Relaxed structures from a DFT study of Fe on Ga's site in InGaZnO4 (P2/m)

They can include metastable forms and reference structures, such as a clean host or a free molecule. Learned potentials proposed many of the starting structures, and made any amorphous part.

A periodic cell (FeGa23In24O96Zn24, charge +1, net moment 4 μB), relaxed in HSE06:
168
Lattice="-6.6269 -7.6318 8.5523 -6.6422 7.5823 -8.6074 -3.3892 -9.5682 -8.6349" pbc="T T T"
O -9.963 -1.939 -14.929
Ga -8.337 -2.932 -14.735
O -13.353 -5.811 -12.819
O -6.701 -5.784 -12.788
O -8.363 -2.927 -12.799
O -10.006 -5.784 -12.684
O -11.649 -2.928 -12.696
O -8.304 2.825 -12.67
In -11.682 -4.853 -11.69
In -8.357 -4.841 -11.677
In -10.01 -2.01 -11.681
In -6.688 -1.961 -11.671
In -8.3 0.918 -11.682
O -11.715 -6.767 -10.689
O -6.719 -3.877 -10.672
O -8.398 -1.001 -10.724
O -8.356 -6.74 -10.558
O -10.012 -3.892 -10.566
Zn -11.671 -6.738 -8.706
Zn -5.065 -6.709 -8.691
Zn -6.694 -3.856 -8.684
Zn -8.343 -1.001 -8.711
Ga -13.359 -9.617 -8.636
Ga -6.726 -9.597 -8.62
Ga -8.374 -6.735 -8.616
Ga -10.018 -3.88 -8.617
Ga -5.035 -0.999 -8.599
Ga -6.679 1.851 -8.594
O -10.053 -1.995 -8.454
O -13.41 -7.724 -8.403
O -6.755 -7.711 -8.402
O -8.407 -4.854 -8.42
O -6.716 3.733 -8.392
O -9.97 -7.662 -8.318
O -11.618 -4.802 -8.321
O -4.982 -4.789 -8.283
O -6.641 -1.916 -8.319
O -8.282 0.93 -8.32
O -13.374 -9.632 -6.482
O -6.746 -9.608 -6.46
O -8.392 -6.742 -6.464
O -10.038 -3.878 -6.471
O -11.68 -1.035 -6.476
O -9.952 -9.554 -6.365
O -15.04 -6.774 -6.407
O -11.598 -6.69 -6.366
O -3.406 -3.857 -6.438
O -13.245 -3.827 -6.371
O -5.057 -1.014 -6.445
O -6.705 1.833 -6.441
O -8.354 4.681 -6.434
O -4.959 -6.675 -6.328
O -6.617 -3.808 -6.348
O -8.266 -0.961 -6.344
O -9.909 1.883 -6.337
O -4.923 4.759 -6.3
Ga -8.346 -10.532 -6.165
Ga -9.988 -7.671 -6.163
Fe -3.347 -7.641 -6.171
Ga -11.634 -4.806 -6.162
Zn -11.662 -10.552 -6.093
Zn -5.053 -10.537 -6.071
Zn -13.293 -7.702 -6.096
Zn -6.699 -7.675 -6.076
Zn -8.335 -4.803 -6.074
Ga -5.007 -4.771 -6.137
Zn -9.978 -1.947 -6.061
Ga -6.657 -1.927 -6.134
Ga -8.301 0.915 -6.131
Zn -3.346 -1.916 -6.046
Zn -4.995 0.922 -6.041
Zn -6.644 3.767 -6.037
O -3.356 -7.646 -4.364
O -8.352 -10.532 -4.22
O -9.997 -7.675 -4.222
O -11.644 -4.81 -4.221
O -5.015 -4.799 -4.202
O -13.288 -1.95 -4.212
O -6.661 -1.938 -4.192
O -8.307 0.91 -4.186
O -9.997 -13.381 -4.114
O -11.64 -10.532 -4.106
O -13.282 -7.672 -4.117
O -6.653 -7.647 -4.096
O -8.306 -4.788 -4.09
O -9.953 -1.93 -4.076
O -3.316 -1.912 -4.06
O -11.599 0.912 -4.083
O -4.966 0.936 -4.054
In -11.669 -12.448 -3.11
In -8.356 -12.432 -3.113
In -10 -9.579 -3.099
In -6.686 -9.57 -3.097
In -11.637 -6.719 -3.103
In -8.337 -6.708 -3.097
In -5.044 -6.684 -3.081
In -13.287 -3.857 -3.099
In -9.978 -3.851 -3.086
In -6.669 -3.837 -3.077
In -3.343 -3.83 -3.071
In -11.625 -0.997 -3.076
In -8.31 -0.989 -3.065
In -4.993 -0.981 -3.061
In -9.957 1.856 -3.08
In -6.64 1.868 -3.052
In -1.676 -0.965 -3.044
In -3.322 1.881 -3.045
O -11.679 -14.377 -2.103
O -6.715 -11.49 -2.094
O -8.352 -8.628 -2.103
O -10.002 -5.77 -2.095
O -3.368 -5.79 -2.119
O -11.651 -2.911 -2.084
O -5.015 -2.907 -2.073
O -6.665 -0.048 -2.059
O -8.382 -14.353 -1.971
O -9.997 -11.494 -1.975
O -11.654 -8.627 -1.992
O -4.988 -8.588 -2.004
O -13.29 -5.766 -1.992
O -6.672 -5.745 -1.965
O -8.313 -2.892 -1.955
O -1.678 -2.87 -1.932
O -9.967 -0.031 -1.939
O -3.321 -0.019 -1.924
Ga -8.342 -14.329 -0.073
Zn -6.674 -11.459 -0.108
Zn -8.328 -8.612 -0.115
Zn -9.979 -5.76 -0.109
Zn -3.341 -5.744 -0.108
Zn -11.625 -2.913 -0.098
Zn -4.991 -2.888 -0.084
Zn -6.64 -0.032 -0.074
Ga -10.012 -11.485 -0.037
Ga -5.016 -8.604 -0.033
Ga -6.674 -5.754 -0.019
Ga -8.322 -2.902 -0.012
Ga -1.688 -2.888 0.012
O -8.396 -12.474 0.197
O -10.048 -9.605 0.153
O -11.695 -6.75 0.154
O -5.058 -6.725 0.158
O -6.71 -3.874 0.188
O -8.361 -1.019 0.194
O -1.72 -1 0.232
O -6.613 -9.522 0.254
O -8.271 -6.676 0.284
O -9.92 -3.824 0.29
O -3.286 -3.815 0.294
O -11.577 -0.966 0.309
O -4.932 -0.953 0.314
O -9.944 -15.258 0.411
O -6.686 -5.773 2.145
O -8.34 -2.917 2.149
O -8.248 -8.573 2.235
O -9.902 -5.722 2.246
O -4.912 -2.846 2.27
Ga -8.29 -6.691 2.435
Ga -9.935 -3.843 2.45
Zn -8.322 -12.38 2.509
Ga -6.635 -9.531 2.45
Zn -4.98 -6.687 2.533
Zn -6.632 -3.834 2.528
Ga -3.308 -3.823 2.474
O -8.3 -6.698 4.386
In -6.64 -5.736 5.482
O -6.662 -7.627 6.536
Zn -6.637 -7.663 8.499

A periodic cell (FeGa23In24O96Zn24, net moment 5 μB), relaxed in HSE06:
168
Lattice="-6.6269 -7.6318 8.5523 -6.6422 7.5823 -8.6074 -3.3892 -9.5682 -8.6349" pbc="T T T"
O -9.954 -1.981 -14.948
Ga -8.343 -2.932 -14.74
O -13.343 -5.8 -12.83
O -6.707 -5.777 -12.799
O -8.356 -2.925 -12.797
O -10.009 -0.069 -12.781
O -10.002 -5.774 -12.693
O -11.649 -2.92 -12.69
O -8.313 2.811 -12.665
In -11.677 -4.839 -11.697
In -8.359 -4.828 -11.683
In -10.007 -1.975 -11.674
In -6.69 -1.961 -11.67
In -8.338 0.895 -11.663
O -11.704 -6.757 -10.703
O -6.716 -3.878 -10.675
O -8.362 -1.026 -10.671
O -8.362 -6.731 -10.567
O -10.01 -3.879 -10.564
Ga -13.357 -9.617 -8.654
Zn -11.677 -6.742 -8.716
Zn -5.044 -6.711 -8.69
Zn -6.692 -3.859 -8.689
Zn -8.338 -1.007 -8.685
Ga -6.721 -9.589 -8.625
Ga -8.371 -6.736 -8.624
Ga -10.02 -3.883 -8.621
Ga -5.032 -1.002 -8.598
Ga -6.679 1.852 -8.596
O -13.395 -7.735 -8.45
O -6.759 -7.708 -8.424
O -8.407 -4.854 -8.42
O -10.056 -2 -8.421
O -6.716 3.734 -8.395
O -9.97 -7.659 -8.326
O -11.619 -4.806 -8.323
O -4.984 -4.774 -8.303
O -6.63 -1.922 -8.297
O -8.279 0.93 -8.297
O -13.378 -9.63 -6.491
O -6.739 -9.599 -6.462
O -15.01 -6.763 -6.488
O -8.394 -6.746 -6.464
O -10.04 -3.893 -6.464
O -11.687 -1.038 -6.464
O -9.952 -9.552 -6.367
O -11.6 -6.699 -6.367
O -3.407 -3.867 -6.435
O -13.249 -3.842 -6.366
O -5.051 -1.012 -6.435
O -6.699 1.84 -6.437
O -8.347 4.691 -6.437
O -4.994 -6.65 -6.34
O -6.62 -3.81 -6.339
O -8.264 -0.962 -6.34
O -9.91 1.89 -6.34
O -4.918 4.759 -6.312
Ga -8.339 -10.522 -6.165
Ga -9.99 -7.671 -6.164
Ga -11.639 -4.817 -6.164
Zn -11.669 -10.544 -6.1
Zn -5.036 -10.526 -6.069
Zn -13.314 -7.693 -6.099
Zn -6.69 -7.661 -6.069
Fe -3.361 -7.649 -6.14
Zn -8.333 -4.81 -6.072
Ga -5.012 -4.779 -6.133
Zn -9.98 -1.956 -6.072
Ga -6.652 -1.931 -6.136
Ga -8.298 0.92 -6.137
Zn -3.345 -1.93 -6.045
Zn -4.992 0.924 -6.044
Zn -6.64 3.777 -6.044
O -8.348 -10.527 -4.222
O -9.998 -7.675 -4.221
O -11.646 -4.822 -4.222
O -5.013 -4.793 -4.189
O -13.293 -1.966 -4.221
O -6.659 -1.938 -4.193
O -8.305 0.914 -4.194
O -9.994 -13.382 -4.114
O -11.642 -10.528 -4.114
O -13.293 -7.674 -4.113
O -6.655 -7.647 -4.083
O -8.303 -4.794 -4.086
O -9.951 -1.94 -4.087
O -3.317 -1.914 -4.058
O -11.6 0.914 -4.087
O -4.965 0.941 -4.058
In -11.668 -12.446 -3.117
In -8.351 -12.432 -3.109
In -10 -9.579 -3.105
In -6.682 -9.567 -3.089
In -11.648 -6.726 -3.105
In -8.331 -6.712 -3.09
In -5.016 -6.698 -3.066
In -13.296 -3.871 -3.105
In -9.978 -3.859 -3.092
In -6.662 -3.844 -3.075
In -3.345 -3.832 -3.062
In -11.626 -1.004 -3.09
In -8.309 -0.991 -3.077
In -4.991 -0.978 -3.063
In -9.956 1.863 -3.081
In -6.639 1.876 -3.062
In -1.674 -0.967 -3.049
In -3.321 1.887 -3.048
O -11.695 -14.364 -2.123
O -6.71 -11.486 -2.095
O -8.358 -8.631 -2.095
O -10.005 -5.777 -2.096
O -3.371 -5.748 -2.063
O -11.653 -2.924 -2.097
O -5.019 -2.895 -2.066
O -6.666 -0.042 -2.067
O -8.351 -14.336 -1.993
O -10 -11.483 -1.99
O -11.65 -8.629 -1.988
O -5.019 -8.606 -1.955
O -13.298 -5.775 -1.987
O -6.666 -5.749 -1.958
O -8.312 -2.895 -1.961
O -9.958 -0.041 -1.963
O -1.676 -2.872 -1.933
O -3.324 -0.017 -1.933
Ga -8.36 -14.341 -0.055
Zn -6.683 -11.47 -0.109
Zn -8.33 -8.615 -0.109
Zn -9.977 -5.762 -0.11
Zn -3.344 -5.735 -0.078
Zn -11.623 -2.91 -0.111
Zn -4.991 -2.88 -0.081
Zn -6.638 -0.027 -0.082
Ga -10.012 -11.488 -0.047
Ga -5.026 -8.61 -0.013
Ga -6.673 -5.755 -0.015
Ga -8.32 -2.901 -0.018
Ga -1.685 -2.876 0.01
O -9.959 -15.264 0.241
O -8.402 -12.462 0.158
O -10.048 -9.606 0.158
O -11.695 -6.752 0.157
O -5.061 -6.727 0.186
O -6.708 -3.872 0.186
O -8.356 -1.019 0.185
O -1.722 -0.994 0.211
O -6.625 -9.534 0.285
O -8.271 -6.679 0.283
O -9.916 -3.826 0.281
O -3.285 -3.797 0.311
O -11.562 -0.975 0.276
O -4.93 -0.943 0.312
O -6.692 -5.766 2.143
O -8.339 -2.913 2.143
O -8.254 -8.571 2.242
O -9.9 -5.719 2.241
O -4.915 -2.836 2.269
Ga -6.643 -9.543 2.444
Ga -8.289 -6.691 2.444
Ga -9.934 -3.84 2.445
Zn -8.324 -12.412 2.509
Zn -4.986 -6.684 2.535
Zn -6.632 -3.829 2.534
Ga -3.304 -3.81 2.47
O -8.298 -6.694 4.387
In -6.632 -5.732 5.517
O -6.658 -7.651 6.511
Zn -6.627 -7.64 8.497
